Relaxed structures: Fm-3m NaBr(100) on R3m CsGeI3(11-20)

6 cells of NaBr(100) on 2 of CsGeI3(11-20), with [001] along [1-10-1]; the film is strained by +1.5% and −4.1% in the plane and +0.8% along its normal. The learned potential PET-MAD placed the film on the substrate, for up to three pairs of terminations. DFT then relaxed up to 6 Å on each side of the interface, with the rest of the substrate held and the rest of the film rigid, and the same atoms of each slab alone.

The interface (42 Br, 12 Cs, 12 Ge, 36 I and 42 Na atoms), relaxed in r2SCAN+rVV10:
144
Lattice="5.9553 0 0 0.4661 17.0018 0 0 0 60.48" pbc="T T F"
I 3.173 2.799 7.623
I 3.406 11.3 7.623
Ge 3.184 0.594 9.214
Ge 3.417 9.095 9.214
I 5.899 0.033 9.299
I 6.132 8.534 9.299
Cs 0.163 4.217 9.778
Cs 0.396 12.718 9.778
I 3.145 6.309 11.528
I 3.378 14.809 11.528
I 3.036 1.965 11.594
I 3.269 10.466 11.594
I 6.019 4.215 13.635
Ge 3.276 4.501 13.635
Cs 6.187 8.499 13.635
I 6.252 12.716 13.635
Ge 3.51 13.002 13.635
Cs 6.42 16.999 13.635
I 3.01 2.07 15.739
I 3.126 6.321 15.701
I 3.243 10.571 15.739
I 3.359 14.822 15.701
Ge 3.16 0.25 17.805
Cs 6.07 4.248 17.805
I 6.135 8.465 17.805
Ge 3.393 8.751 17.805
Cs 6.303 12.749 17.805
I 6.369 16.966 17.805
I 3.01 2.07 19.87
I 3.126 6.321 19.908
I 3.243 10.571 19.87
I 3.359 14.822 19.908
I 6.019 4.215 21.974
Ge 3.276 4.501 21.974
Cs 6.187 8.499 21.974
I 6.252 12.716 21.974
Ge 3.51 13.002 21.974
Cs 6.42 16.999 21.974
I 3.126 6.321 24.04
I 3.359 14.822 24.04
I 3.01 2.07 24.078
I 3.243 10.571 24.078
Ge 3.16 0.25 26.144
Cs 6.07 4.248 26.144
I 6.135 8.465 26.144
Ge 3.393 8.751 26.144
Cs 6.303 12.749 26.144
I 6.369 16.966 26.144
I 3.29 10.673 28.104
I 3.378 14.676 28.122
I 3.059 2.081 28.238
I 3.222 6.302 28.554
Cs 0.325 8.851 29.841
Cs 0.493 16.869 29.987
Ge 3.5 13.214 30.447
I 6.28 12.799 30.486
Ge 3.307 5.892 31.356
I 6.031 5.34 31.474
I 3.317 8.526 31.973
I 3.473 15.404 32.007
Br 3.211 5.76 34.8
Br 3.388 11.499 34.843
Br 0.17 2.931 34.939
Na 0.233 5.796 34.861
Br 0.328 8.643 34.958
Na 0.411 11.488 34.992
Br 0.489 14.332 34.951
Br 3.083 0.197 35.139
Na 3.147 2.977 35.129
Na 3.306 8.646 35.103
Na 3.471 14.327 35.067
Na 0.103 0.127 35.196
Na 0.18 2.974 37.938
Br 0.246 5.8 37.896
Na 3.22 5.807 37.91
Na 0.33 8.63 37.923
Br 0.411 11.464 37.946
Na 3.393 11.471 37.894
Na 0.488 14.295 37.935
Br 0.099 0.135 38.045
Na 3.074 0.138 38.027
Br 3.156 2.99 38.009
Br 3.306 8.632 37.978
Br 3.464 14.296 37.985
Na 0.098 0.132 40.932
Br 3.075 0.132 40.932
Br 0.176 2.965 40.932
Na 3.153 2.965 40.932
Na 0.253 5.799 40.932
Br 3.231 5.799 40.932
Br 0.331 8.633 40.932
Na 3.309 8.633 40.932
Na 0.409 11.466 40.932
Br 3.386 11.466 40.932
Br 0.486 14.3 40.932
Na 3.464 14.3 40.932
Br 0.098 0.132 43.9
Na 3.075 0.132 43.9
Na 0.176 2.965 43.9
Br 3.153 2.965 43.9
Br 0.253 5.799 43.9
Na 3.231 5.799 43.9
Na 0.331 8.633 43.9
Br 3.309 8.633 43.9
Br 0.409 11.466 43.9
Na 3.386 11.466 43.9
Na 0.486 14.3 43.9
Br 3.464 14.3 43.9
Na 0.098 0.132 46.868
Br 3.075 0.132 46.868
Br 0.176 2.965 46.868
Na 3.153 2.965 46.868
Na 0.253 5.799 46.868
Br 3.231 5.799 46.868
Br 0.331 8.633 46.868
Na 3.309 8.633 46.868
Na 0.409 11.466 46.868
Br 3.386 11.466 46.868
Br 0.486 14.3 46.868
Na 3.464 14.3 46.868
Br 0.101 0.134 49.817
Br 3.156 2.967 49.817
Br 0.256 5.801 49.817
Br 3.312 8.634 49.817
Br 0.411 11.468 49.817
Br 3.467 14.302 49.817
Na 3.088 0.137 49.854
Na 0.188 2.97 49.854
Na 3.244 5.804 49.854
Na 0.344 8.638 49.854
Na 3.399 11.471 49.854
Na 0.499 14.305 49.854
Na 0.105 0.134 52.728
Na 3.16 2.967 52.728
Na 0.26 5.801 52.728
Na 3.316 8.634 52.728
Na 0.416 11.468 52.728
Na 3.471 14.302 52.728
Br 3.082 0.132 52.869
Br 0.182 2.966 52.869
Br 3.237 5.8 52.869
Br 0.338 8.633 52.869
Br 3.393 11.467 52.869
Br 0.493 14.3 52.869

The strained slab of Fm-3m NaBr(100) alone (42 Br and 42 Na atoms), relaxed in r2SCAN+rVV10:
84
Lattice="5.9553 0 0 0.4661 17.0018 0 0 0 32" pbc="T T F"
Br 3.088 0.119 7.035
Br 0.19 2.952 7.037
Br 3.244 5.787 7.04
Br 0.34 8.62 7.033
Br 3.399 11.455 7.035
Br 0.501 14.287 7.038
Na 0.111 0.118 7.181
Na 3.172 2.956 7.181
Na 0.264 5.787 7.181
Na 3.308 8.622 7.184
Na 0.423 11.455 7.183
Na 3.48 14.287 7.178
Na 3.077 0.122 10.035
Na 0.182 2.953 10.037
Na 3.237 5.787 10.042
Na 0.335 8.624 10.035
Na 3.396 11.453 10.038
Na 0.495 14.286 10.04
Br 0.102 0.12 10.084
Br 3.158 2.953 10.083
Br 0.26 5.789 10.082
Br 3.313 8.621 10.081
Br 0.416 11.453 10.082
Br 3.473 14.287 10.082
Na 0.099 0.12 13.03
Br 3.076 0.12 13.03
Br 0.176 2.953 13.03
Na 3.154 2.953 13.03
Na 0.254 5.787 13.03
Br 3.232 5.787 13.03
Br 0.332 8.62 13.03
Na 3.309 8.62 13.03
Na 0.409 11.454 13.03
Br 3.387 11.454 13.03
Br 0.487 14.288 13.03
Na 3.465 14.288 13.03
Br 0.099 0.12 15.998
Na 3.076 0.12 15.998
Na 0.176 2.953 15.998
Br 3.154 2.953 15.998
Br 0.254 5.787 15.998
Na 3.232 5.787 15.998
Na 0.332 8.62 15.998
Br 3.309 8.62 15.998
Br 0.409 11.454 15.998
Na 3.387 11.454 15.998
Na 0.487 14.288 15.998
Br 3.465 14.288 15.998
Na 0.099 0.12 18.965
Br 3.076 0.12 18.965
Br 0.176 2.953 18.965
Na 3.154 2.953 18.965
Na 0.254 5.787 18.965
Br 3.232 5.787 18.965
Br 0.332 8.62 18.965
Na 3.309 8.62 18.965
Na 0.409 11.454 18.965
Br 3.387 11.454 18.965
Br 0.487 14.288 18.965
Na 3.465 14.288 18.965
Br 0.101 0.121 21.915
Br 3.157 2.955 21.915
Br 0.257 5.789 21.915
Br 3.312 8.622 21.915
Br 0.412 11.456 21.915
Br 3.467 14.29 21.915
Na 3.089 0.124 21.952
Na 0.189 2.958 21.952
Na 3.244 5.792 21.952
Na 0.344 8.625 21.952
Na 3.4 11.459 21.952
Na 0.5 14.293 21.952
Na 0.106 0.121 24.826
Na 3.161 2.955 24.826
Na 0.261 5.789 24.826
Na 3.316 8.622 24.826
Na 0.416 11.456 24.826
Na 3.472 14.29 24.826
Br 3.083 0.12 24.967
Br 0.183 2.954 24.967
Br 3.238 5.787 24.967
Br 0.338 8.621 24.967
Br 3.394 11.455 24.967
Br 0.494 14.288 24.967
